Relaxed structures: P6/mmm SrAg5(0001) on Fm-3m Ag(111)

1 cell of SrAg5(0001) on 4 of Ag(111), with [2-1-10] along [10-1]; the film is strained by +1.4% and +1.4% in the plane and −1.0% along its normal. The learned potential PET-MAD placed the film on the substrate, for up to three pairs of terminations. DFT then relaxed up to 6 Å on each side of the interface, with the rest of the substrate held and the rest of the film rigid, and the same atoms of each slab alone.

The strained slab of P6/mmm SrAg5(0001) alone (15 Ag and 3 Sr atoms), relaxed in r2SCAN+rVV10:
18
Lattice="5.7737 0 0 -2.8869 5.0002 0 0 0 25.6" pbc="T T F"
Ag 1.448 0.832 7.177
Ag 4.334 0.834 7.178
Ag 0.005 3.333 7.179
Sr 2.898 3.33 9.274
Ag 0.01 1.665 9.403
Ag 0.007 5 9.403
Ag 1.453 0.83 11.638
Ag 4.337 0.832 11.637
Ag 0.007 3.328 11.637
Ag 0.01 1.663 13.883
Sr 2.896 3.33 13.883
Ag 0.01 4.997 13.883
Ag 1.455 0.828 16.143
Ag 4.338 0.829 16.143
Ag 0.006 3.328 16.147
Sr 2.898 3.334 18.182
Ag 2.898 0.003 18.421
Ag 0.006 1.665 18.423

The interface (35 Ag and 3 Sr atoms), relaxed in r2SCAN+rVV10:
38
Lattice="5.7737 0 0 -2.8869 5.0002 0 0 0 38.4" pbc="T T F"
Ag 0.001 1.666 7.651
Ag 2.888 1.666 7.651
Ag -1.442 4.166 7.651
Ag 1.445 4.166 7.651
Ag 1.445 2.496 10.01
Ag 4.332 2.496 10.01
Ag 0.001 4.996 10.01
Ag 2.888 4.996 10.01
Ag 1.443 0.833 12.36
Ag 4.33 0.833 12.36
Ag 0 3.334 12.36
Ag 2.887 3.334 12.36
Ag -0.001 1.694 14.7
Ag -1.424 4.15 14.699
Ag 1.42 4.155 14.698
Ag 2.886 1.665 14.759
Ag 5.766 0.004 16.899
Ag 2.872 0 17.163
Ag 1.436 2.51 17.161
Ag 4.321 2.504 17.168
Ag 2.863 1.662 19.457
Ag -0.008 3.325 19.461
Sr 2.87 4.99 19.905
Ag 1.431 2.489 21.773
Ag 4.312 2.491 21.766
Ag -0.016 4.989 21.766
Ag 2.876 1.655 24.027
Ag -0.017 3.322 24.029
Sr 2.874 4.989 24.134
Ag 1.43 2.488 26.287
Ag 4.317 2.488 26.287
Ag -0.014 4.988 26.287
Ag 2.874 1.659 28.522
Ag -0.01 3.325 28.523
Sr 2.877 4.99 28.647
Ag 1.426 2.493 30.749
Ag 4.311 2.493 30.748
Ag -0.017 4.992 30.747

The strained slab of P6/mmm SrAg5(0001) alone (15 Ag and 3 Sr atoms), relaxed in r2SCAN+rVV10:
18
Lattice="5.7737 0 0 -2.8869 5.0002 0 0 0 25.6" pbc="T T F"
Ag 2.86 1.663 7.18
Ag -0.002 3.318 7.18
Sr 2.872 4.991 7.446
Ag 1.429 2.49 9.452
Ag 4.316 2.49 9.453
Ag -0.015 4.99 9.454
Ag 2.857 1.665 11.698
Ag 0.002 3.313 11.698
Sr 2.873 4.989 11.779
Ag 1.43 2.488 13.961
Ag 4.317 2.488 13.961
Ag -0.014 4.988 13.961
Ag 2.874 1.659 16.196
Ag -0.01 3.325 16.197
Sr 2.877 4.99 16.321
Ag 1.426 2.493 18.422
Ag 4.311 2.493 18.422
Ag -0.017 4.992 18.421
